Relaxed structures: Pbcn Mo2C(010) on P6/mmm SrAg5(11-21)

2 cells of Mo2C(010) on 1 of SrAg5(11-21), with [101] along [1-213]; the film is strained by +4.5% and +3.1% in the plane and −3.8% along its normal. The learned potential PET-MAD placed the film on the substrate, for up to three pairs of terminations. DFT then relaxed up to 6 Å on each side of the interface, with the rest of the substrate held and the rest of the film rigid, and the same atoms of each slab alone.

The interface (25 Ag, 16 C, 32 Mo and 5 Sr atoms), relaxed in r2SCAN+rVV10:
78
Lattice="7.2896 0 0 -0.6115 7.264 0 0 0 35.84" pbc="T T F"
Ag 0.46 6.276 6.654
Ag 0.651 1.592 7.547
Ag 5.145 6.479 7.548
Ag 3.197 0.409 7.558
Ag 6.536 4.04 7.557
Sr 2.824 4.104 7.583
Ag 5.384 1.748 8.714
Ag 0.322 3.024 9.947
Sr 0.039 6.669 9.94
Ag 3.69 6.688 9.949
Ag 2.873 1.853 9.955
Ag 5.075 4.246 9.956
Ag 2.531 4.372 11.138
Ag 1.419 2.046 12.337
Sr 5.064 2.046 12.337
Ag 0 4.468 12.337
Ag 4.758 5.678 12.337
Ag 2.226 6.889 12.337
Ag -0.336 7.013 13.528
Sr 2.086 4.801 14.639
Ag 2.628 1.027 14.72
Ag 5.85 4.558 14.728
Ag 0.122 2.3 14.812
Ag 4.419 6.968 14.805
Ag 4.929 2.167 16.086
Ag 2.279 2.68 16.862
Ag 4.14 4.729 16.865
Sr -0.44 7.116 16.909
Ag 6.958 3.514 17.447
Ag 3.057 7.23 17.39
C -0.341 5.392 18.91
C 3.512 1.741 18.988
Mo 1.678 5.197 19.122
Mo 5.533 1.613 19.203
Mo 1.489 1.918 19.323
Mo 4.903 5.568 19.257
Mo 3.381 0.106 20.374
Mo 3.826 3.362 20.402
C 1.654 3.631 20.429
Mo 6.75 3.849 20.424
Mo -0.152 6.96 20.433
C 4.972 7.248 20.434
C 5.276 3.587 21.918
C 1.329 7.208 21.922
Mo 5.705 1.448 21.969
Mo 1.515 2.083 21.974
Mo 1.758 5.071 21.964
Mo 4.856 5.735 21.973
Mo 3.457 0.239 23.361
C -0.041 1.763 23.371
Mo 3.765 3.293 23.361
Mo 6.798 3.866 23.362
C 3.302 5.396 23.37
Mo -0.185 6.927 23.364
Mo 5.735 1.512 24.888
C 3.605 1.765 24.861
Mo 1.478 2.02 24.888
Mo 1.784 5.144 24.888
C -0.346 5.397 24.861
Mo 4.817 5.652 24.888
Mo 3.425 0.208 26.285
Mo 3.788 3.322 26.282
C 1.632 3.582 26.276
Mo 6.764 3.84 26.285
Mo -0.162 6.954 26.282
C 4.971 7.214 26.276
Mo 5.66 1.411 27.816
Mo 1.558 2.117 27.814
C 5.278 3.58 27.832
Mo 1.709 5.043 27.816
Mo 4.897 5.749 27.814
C 1.327 7.212 27.832
Mo 3.627 0.128 28.955
Mo 3.59 3.395 28.951
Mo 6.966 3.76 28.955
Mo -0.361 7.027 28.951
C -0.037 1.759 29.241
C 3.303 5.391 29.241

The strained slab of Pbcn Mo2C(010) alone (16 C and 32 Mo atoms), relaxed in r2SCAN+rVV10:
48
Lattice="7.2896 0 0 -0.6115 7.264 0 0 0 24" pbc="T T F"
C 3.596 1.787 6.864
C -0.354 5.419 6.864
Mo 5.614 1.685 7.146
Mo 1.579 1.889 7.146
Mo 1.663 5.317 7.146
Mo 4.918 5.52 7.146
Mo 3.382 0.168 8.26
Mo 3.81 3.406 8.261
C 1.621 3.603 8.251
Mo 6.721 3.8 8.26
Mo -0.14 7.038 8.261
C 4.96 7.235 8.251
Mo 5.71 1.438 9.817
Mo 1.48 2.136 9.817
C 5.266 3.603 9.793
Mo 1.76 5.07 9.817
Mo 4.819 5.768 9.817
C 1.315 7.235 9.793
Mo 3.444 0.253 11.228
C -0.049 1.787 11.242
Mo 3.748 3.321 11.227
Mo 6.783 3.885 11.228
C 3.29 5.419 11.242
Mo -0.202 6.953 11.227
C 3.594 1.787 12.727
C -0.357 5.419 12.727
Mo 5.724 1.534 12.753
Mo 1.467 2.042 12.753
Mo 1.774 5.166 12.753
Mo 4.806 5.674 12.753
Mo 3.777 3.344 14.147
C 1.622 3.604 14.141
Mo -0.173 6.976 14.147
C 4.961 7.236 14.141
Mo 3.414 0.23 14.15
Mo 6.753 3.862 14.15
Mo 5.649 1.433 15.681
Mo 1.547 2.139 15.679
C 5.267 3.602 15.697
Mo 1.698 5.065 15.681
Mo 4.886 5.771 15.679
C 1.317 7.234 15.697
Mo 3.616 0.15 16.82
Mo 3.579 3.417 16.816
Mo 6.955 3.782 16.82
Mo -0.371 7.049 16.816
C -0.047 1.781 17.106
C 3.292 5.413 17.106

The interface (25 Ag, 16 C, 32 Mo and 5 Sr atoms), relaxed in r2SCAN+rVV10:
78
Lattice="7.2896 0 0 -0.6115 7.264 0 0 0 35.84" pbc="T T F"
Ag 0.46 6.276 6.656
Ag 0.651 1.592 7.549
Ag 5.145 6.479 7.55
Ag 3.197 0.409 7.56
Ag 6.536 4.04 7.559
Sr 2.824 4.104 7.585
Ag 5.384 1.748 8.716
Ag 0.322 3.024 9.949
Sr 0.039 6.669 9.942
Ag 2.873 1.853 9.957
Ag 5.075 4.246 9.958
Ag 3.69 6.688 9.951
Ag 2.531 4.372 11.14
Ag 1.419 2.046 12.339
Sr 5.064 2.046 12.339
Ag 0 4.468 12.339
Ag 4.758 5.678 12.339
Ag 2.226 6.889 12.339
Ag -0.318 7.004 13.484
Ag 2.609 1.089 14.72
Sr 2.311 4.714 14.699
Ag 4.459 7.102 14.702
Ag 0.054 2.336 14.767
Ag 5.723 4.592 14.788
Ag 4.843 2.149 16.267
Sr -0.339 7.127 16.814
Ag 2.047 2.592 16.941
Ag 6.929 3.735 17.192
Ag 3.049 7.044 17.168
Ag 4.2 4.531 17.643
Mo 5.604 1.761 19.123
C 2.326 3.429 19.076
Mo 1.702 5.363 19.129
C 5.652 7.124 19.091
Mo 3.02 1.486 19.288
Mo 6.337 5.186 19.409
C 1.994 7.024 20.419
Mo 0.536 0.181 20.491
Mo 0.74 3.054 20.462
C 5.935 3.38 20.462
Mo 3.856 3.774 20.515
Mo 4.094 6.71 20.475
Mo 2.757 1.259 22.008
C 0.638 1.628 22.031
Mo 5.801 1.952 21.998
Mo 6.061 4.893 22.036
C 3.94 5.253 22.025
Mo 1.834 5.575 21.967
Mo 0.443 0.048 23.402
Mo 0.795 3.178 23.404
Mo 3.78 3.679 23.411
Mo 4.135 6.806 23.406
C 4.276 1.616 23.466
C 0.328 5.251 23.458
Mo 2.749 1.346 24.93
Mo 5.79 1.882 24.932
C 2.293 3.431 24.916
Mo 6.088 4.978 24.93
Mo 1.839 5.514 24.932
C 5.632 7.063 24.916
Mo 0.469 0.076 26.396
Mo 0.777 3.156 26.396
C 5.936 3.43 26.35
Mo 3.808 3.708 26.396
Mo 4.117 6.788 26.396
C 1.985 7.062 26.35
Mo 2.736 1.349 27.775
Mo 5.811 1.883 27.777
Mo 6.075 4.981 27.775
Mo 1.861 5.515 27.777
C 0.626 1.613 27.911
C 3.965 5.245 27.911
Mo 0.983 3.362 29.086
Mo 3.608 3.504 29.09
Mo 4.322 6.994 29.086
Mo -0.343 7.136 29.09
C 4.27 1.617 29.266
C 0.319 5.249 29.266

The strained slab of Pbcn Mo2C(010) alone (16 C and 32 Mo atoms), relaxed in r2SCAN+rVV10:
48
Lattice="7.2896 0 0 -0.6115 7.264 0 0 0 24" pbc="T T F"
C 2.308 3.398 6.893
C 5.646 7.03 6.893
Mo 2.995 1.528 7.045
Mo 5.569 1.637 7.046
Mo 6.335 5.16 7.044
Mo 1.619 5.269 7.045
C 5.952 3.399 8.212
C 2.001 7.03 8.213
Mo 0.516 0.071 8.336
Mo 0.758 3.093 8.336
Mo 3.856 3.704 8.336
Mo 4.097 6.725 8.335
Mo 2.75 1.236 9.795
C 0.638 1.583 9.824
Mo 5.816 1.929 9.796
Mo 6.089 4.868 9.796
C 3.977 5.215 9.824
Mo 1.865 5.561 9.796
Mo 0.474 0.02 11.225
Mo 0.801 3.146 11.225
Mo 3.813 3.652 11.225
Mo 4.14 6.778 11.225
C 4.283 1.583 11.253
C 0.332 5.215 11.254
Mo 2.763 1.314 12.732
Mo 5.803 1.851 12.734
C 2.306 3.399 12.718
Mo 6.102 4.946 12.732
Mo 1.853 5.482 12.734
C 5.646 7.031 12.718
Mo 0.482 0.044 14.198
Mo 0.791 3.124 14.198
C 5.949 3.398 14.153
Mo 3.821 3.676 14.198
Mo 4.13 6.756 14.198
C 1.999 7.03 14.153
Mo 2.75 1.317 15.578
Mo 5.825 1.851 15.579
Mo 6.089 4.949 15.578
Mo 1.874 5.483 15.579
C 0.64 1.581 15.713
C 3.979 5.213 15.713
Mo 0.996 3.33 16.888
Mo 3.621 3.472 16.893
Mo 4.335 6.962 16.888
Mo -0.329 7.104 16.893
C 4.284 1.585 17.069
C 0.333 5.217 17.069

The interface (25 Ag, 16 C, 32 Mo and 5 Sr atoms), relaxed in r2SCAN+rVV10:
78
Lattice="7.2896 0 0 -0.6115 7.264 0 0 0 35.84" pbc="T T F"
Ag 2.122 1.526 6.936
Ag 0.762 3.921 6.884
Ag 5.332 5.024 6.936
Ag 2.831 6.175 6.884
Sr 5.647 1.509 6.983
Ag 0.314 6.411 8.051
Ag 3.176 0.422 9.266
Ag 0.634 1.624 9.309
Sr 2.864 4.07 9.303
Ag 6.523 4.063 9.267
Ag 5.114 6.496 9.31
Ag 5.368 1.765 10.475
Ag 2.838 1.859 11.679
Ag 0.306 3.07 11.679
Ag 5.064 4.28 11.679
Sr 0 6.702 11.679
Ag 3.645 6.702 11.679
Ag 2.502 4.402 12.863
Ag -0.062 4.523 14.014
Ag 2.184 6.959 14.028
Sr 5.108 2.021 14.149
Ag 1.369 2.086 14.106
Ag 4.728 5.734 14.068
Ag -0.342 7.014 15.413
Sr 2.071 4.799 16.414
Ag 2.502 0.964 16.496
Ag 5.863 4.656 16.454
Ag 4.416 6.955 16.545
Ag 0.135 2.241 16.716
Ag 4.789 2.315 17.302
C 5.36 0.147 18.726
C 1.429 3.802 18.768
Mo -0.531 7.262 18.846
Mo 3.341 0.29 18.988
Mo 6.705 3.952 18.971
Mo 3.426 3.65 19.127
Mo 1.164 2.143 20.104
C 6.736 5.638 20.133
Mo 5.551 1.709 20.199
C 3.356 1.924 20.218
Mo 1.615 5.446 20.169
Mo 4.574 5.84 20.2
C 7.044 1.98 21.661
Mo 6.603 4.119 21.72
C 3.078 5.601 21.701
Mo -0.434 7.091 21.695
Mo 3.26 0.479 21.759
Mo 3.491 3.451 21.759
C 1.699 0.151 23.135
Mo 5.519 1.696 23.117
Mo 1.246 2.257 23.117
C 5.064 3.795 23.129
Mo 1.545 5.313 23.12
Mo 4.605 5.893 23.119
C 5.357 0.159 24.621
Mo 3.23 0.414 24.647
Mo 3.537 3.538 24.647
C 1.406 3.791 24.621
Mo 6.569 4.046 24.647
Mo -0.414 7.17 24.647
Mo 5.54 1.715 26.041
C 3.385 1.976 26.035
Mo 1.227 2.234 26.045
Mo 1.59 5.347 26.041
C 6.724 5.608 26.035
Mo 4.566 5.865 26.045
Mo 3.31 0.511 27.573
C 7.03 1.973 27.591
Mo 3.462 3.437 27.575
Mo 6.649 4.143 27.573
C 3.08 5.605 27.591
Mo -0.489 7.069 27.575
Mo 5.342 1.788 28.71
Mo 1.429 2.154 28.714
Mo 1.392 5.42 28.71
Mo 4.768 5.786 28.714
C 1.716 0.153 29
C 5.055 3.785 29
